Relaxed point defects in NaSbBr4 (P2/c)

Each is one defect in a periodic cell, named by the atoms that it adds and removes. Nearby atoms may have rearranged, and its site needn't be the most stable one. Unless it was free, the lattice is the bulk crystal's, which may come from another functional.

One Br vacancy (Br47Na12Sb12, net moment 1 μB), relaxed in r2SCAN+rVV10:
71
Lattice="-13.3924 0 -2.2686 3.1724 -8.1788 11.1963 -7.0477 0 20.1241" pbc="T T T"
Sb -7.308 -1.168 0.545
Br -2.54 -1.121 2.355
Br -6.542 -1.054 3.259
Br 0.118 -2.983 4.511
Br -10.393 -1.085 4.545
Sb -1.79 -1.146 4.905
Na -12.472 -3.088 4.998
Br -3.65 -2.967 5.547
Br -14.374 -0.944 5.496
Na -5.677 -5.062 6.101
Br -7.873 -3.146 6.811
Sb -9.663 -1.195 7.256
Br -11.608 -2.942 7.75
Br -1.085 -5.191 7.9
Br -4.875 -5.233 8.862
Br -4.833 -1.033 8.985
Na -6.78 -3.052 9.434
Br -8.914 -1.161 9.972
Br 1.964 -6.994 10.121
Sb -10.546 -6.711 10.54
Na -0.178 -5.114 10.63
Br -2.163 -7.166 11.081
Br -12.624 -5.142 11.072
Br -2.245 -3.012 11.247
Br -12.772 -1.042 11.267
Na -14.747 -3.145 11.714
Sb -4.093 -1.15 11.719
Br -6.038 -3.005 12.179
Br -16.759 -1.066 12.151
Br -6.08 -7.101 12.388
Na -7.997 -5.028 13.026
Br -10.028 -7.093 13.232
Br -10.078 -3.004 13.476
Sb -11.994 -1.159 13.955
Br -13.868 -2.987 14.451
Br -3.418 -5.204 14.63
Sb -5.286 -7.05 15.12
Br -7.161 -5.23 15.726
Br -7.235 -1.024 15.733
Na -9.209 -3.098 16.232
Br -11.227 -1.024 16.68
Br -11.261 -5.156 16.835
Br -0.506 -7.088 16.852
Sb -13.119 -7.038 17.266
Na -2.555 -5.055 17.377
Br -4.463 -7.239 17.786
Br -15.057 -5.198 17.809
Br -4.627 -3.012 17.979
Br -15.082 -1.072 17.953
Na -17.1 -3.127 18.418
Sb -6.467 -1.117 18.476
Br -19.055 -0.967 18.875
Br -8.411 -2.891 18.993
Br -8.374 -7.138 19.093
Na -10.393 -5.076 19.561
Br -12.387 -7.193 20.034
Br -12.495 -3.008 20.198
Br -16.254 -2.965 21.168
Br -5.737 -5.237 21.295
Sb -7.63 -7.042 21.807
Br -9.498 -5.214 22.291
Na -11.58 -3.133 22.937
Br -13.63 -5.205 23.509
Br -2.881 -7.136 23.575
Sb -15.532 -7.032 24.008
Na -4.888 -5.067 24.039
Br -6.88 -7.136 24.516
Br -17.399 -5.189 24.5
Br -10.736 -7.167 25.779
Br -14.694 -7.175 26.712
Sb -9.988 -7.049 28.511
